Relaxed point defects in Mn3Fe2 (R-3m)

Each is one defect in a periodic cell, named by the atoms that it adds and removes. Nearby atoms may have rearranged, and its site needn't be the most stable one. Unless it was free, the lattice is the bulk crystal's, which may come from another functional.

One Fe vacancy (Fe35Mn54, net moment 2 μB), relaxed in r2SCAN:
89
Lattice="2.6948 1.5559 21.4869 -1.3474 -5.4455 21.4869 6.7371 3.8897 -42.9737" pbc="T T T"
Mn 6.734 3.81 -30.104
Mn 5.388 3.084 -27.928
Mn 6.739 2.317 -25.801
Mn 8.088 4.649 -25.807
Fe 5.391 1.54 -23.678
Fe 6.738 3.875 -23.68
Mn 5.391 3.102 -21.5
Fe 5.392 -0.004 -19.319
Fe 4.046 2.33 -19.32
Fe 6.738 2.329 -19.32
Fe 8.086 4.662 -19.32
Mn 5.389 1.553 -17.191
Mn 6.737 3.887 -17.194
Mn 5.393 -1.551 -15.069
Mn 4.041 0.783 -15.066
Mn 6.746 0.783 -15.066
Mn 8.086 3.119 -15.065
Fe 5.391 0.008 -12.953
Fe 6.741 2.343 -12.932
Mn 4.019 -0.749 -10.803
Mn 5.39 1.562 -10.751
Mn 8.091 1.574 -10.758
Fe 4.045 0.741 -8.595
Fe 6.731 0.74 -8.596
Fe 5.387 3.085 -8.588
Fe 8.048 3.058 -8.509
Mn 2.694 -0.022 -6.456
Mn 5.386 -0.046 -6.455
Mn 4.048 2.295 -6.437
Mn 6.722 2.295 -6.436
Mn 4.044 -0.797 -4.32
Mn 2.697 1.537 -4.315
Mn 5.392 1.532 -4.315
Mn 8.087 1.537 -4.314
Mn 6.739 3.87 -4.314
Fe 2.695 -1.572 -2.194
Fe 1.348 0.76 -2.193
Fe 4.042 0.761 -2.192
Fe 6.738 0.761 -2.192
Fe 5.39 3.093 -2.192
Mn 2.696 -0.011 -0.013
Mn 5.391 -0.01 -0.013
Mn 4.044 2.323 -0.013
Mn 6.739 2.323 -0.012
Fe 1.349 -0.784 2.167
Fe 4.045 -0.782 2.167
Fe 2.698 1.55 2.166
Fe 5.391 1.55 2.166
Mn 2.696 -1.558 4.292
Mn 1.348 0.776 4.29
Mn 4.043 0.776 4.293
Mn 6.737 0.775 4.29
Mn 5.39 3.109 4.288
Mn 1.354 -2.327 6.421
Mn 4.046 -2.322 6.431
Mn 2.704 0.012 6.424
Mn 5.389 0.012 6.424
Fe 1.348 -0.773 8.504
Fe 6.741 -0.773 8.505
Fe 2.694 -3.103 8.554
Fe 4.044 -0.769 8.573
Fe 5.378 1.578 8.559
Mn 1.341 -3.872 10.728
Mn 2.689 -1.55 10.74
Mn 5.394 -1.55 10.742
Mn 4.042 0.789 10.725
Fe 2.691 -0.018 12.912
Fe 5.388 -0.016 12.912
Fe 4.04 2.317 12.914
Fe 1.377 -2.387 12.976
Mn -0.004 -3.134 15.042
Mn 1.341 -0.806 15.045
Mn 4.038 -0.811 15.033
Mn 2.688 1.533 15.031
Mn 2.698 -1.575 17.172
Mn 4.045 0.76 17.164
Fe 1.348 -2.35 19.295
Fe 2.697 -0.015 19.293
Mn 0.002 -3.123 21.474
Mn 1.349 -0.789 21.473
Mn 4.044 -0.789 21.473
Mn 2.696 1.545 21.475
Fe 2.697 -1.561 23.652
Mn 1.347 -2.336 25.775
Mn 2.695 -0.003 25.776
Mn 2.699 -3.107 27.9
Fe 1.362 -3.866 30.046
Fe 2.697 -1.534 29.99
Mn 0.023 -4.638 32.17

One Mn vacancy (Fe36Mn53, net moment 3.3 μB), relaxed in r2SCAN:
89
Lattice="2.6948 1.5559 21.4869 -1.3474 -5.4455 21.4869 6.7371 3.8897 -42.9737" pbc="T T T"
Fe 5.398 3.117 -34.395
Mn 6.737 2.335 -32.226
Mn 8.084 4.667 -32.227
Fe 5.388 1.557 -30.051
Fe 6.737 3.89 -30.048
Mn 5.389 3.111 -27.92
Mn 5.391 0.001 -25.793
Mn 4.043 2.335 -25.79
Mn 6.739 2.334 -25.791
Mn 8.086 4.669 -25.793
Fe 5.389 1.555 -23.666
Fe 6.737 3.889 -23.666
Mn 5.389 3.111 -21.484
Fe 5.39 0.001 -19.308
Fe 4.042 2.333 -19.306
Fe 6.739 2.335 -19.306
Fe 8.086 4.668 -19.308
Mn 2.696 1.557 -17.167
Mn 5.389 1.556 -17.188
Mn 6.737 3.89 -17.186
Mn 5.394 3.114 -15.064
Mn 4.057 0.748 -15.045
Mn 6.725 0.747 -15.044
Mn 8.11 3.142 -15.043
Fe 2.702 -0.004 -12.92
Fe 5.388 -0.012 -12.91
Fe 4.037 2.331 -12.941
Fe 6.744 2.329 -12.941
Mn 4.043 -0.779 -10.739
Mn 2.699 1.558 -10.743
Mn 5.39 1.561 -10.746
Mn 8.081 1.558 -10.743
Mn 6.731 3.886 -10.745
Fe 2.695 -1.558 -8.564
Fe 1.348 0.778 -8.563
Fe 4.043 0.778 -8.565
Fe 6.736 0.779 -8.564
Fe 5.388 3.111 -8.572
Mn 2.694 -0.001 -6.438
Mn 5.388 -0.002 -6.435
Mn 4.041 2.333 -6.438
Mn 6.734 2.333 -6.437
Mn 1.349 -0.777 -4.307
Mn 4.044 -0.777 -4.304
Mn 2.697 1.557 -4.306
Mn 5.391 1.557 -4.306
Fe 2.694 -1.556 -2.179
Fe 1.347 0.778 -2.18
Fe 4.042 0.779 -2.179
Fe 6.737 0.777 -2.18
Fe 5.388 3.111 -2.179
Mn 0.001 0 -0.001
Mn 2.696 0 0.001
Mn 5.389 0 0.001
Mn 4.042 2.334 0.004
Mn 6.736 2.334 0.001
Fe 1.348 -0.778 2.179
Fe 4.044 -0.777 2.181
Fe 2.697 1.557 2.19
Fe 5.386 1.558 2.188
Mn 2.695 -1.557 4.299
Mn 1.351 0.78 4.303
Mn 4.04 0.774 4.322
Mn 6.729 0.782 4.301
Mn 1.329 -2.306 6.442
Mn 2.662 0.005 6.443
Mn 5.428 0.007 6.443
Mn 4.044 2.335 6.454
Fe 4.042 -0.769 8.546
Fe 0 -3.104 8.567
Fe 1.337 -0.773 8.577
Fe 2.687 1.551 8.567
Mn 2.7 -1.558 10.741
Mn 4.042 0.774 10.744
Fe 1.348 -2.333 12.922
Fe 2.695 -0.002 12.923
Mn -0.002 -3.112 15.049
Mn 4.04 -0.78 15.05
Mn 2.692 1.554 15.048
Mn 1.345 -0.779 15.052
Mn 2.697 -1.555 17.181
Fe 1.349 -2.334 19.308
Fe 2.694 0 19.307
Mn 0.001 -3.111 21.488
Mn 1.348 -0.778 21.488
Mn 4.042 -0.779 21.488
Fe 2.695 -1.56 23.675
Mn 1.343 -2.333 25.809
Mn 2.694 -0.009 25.788
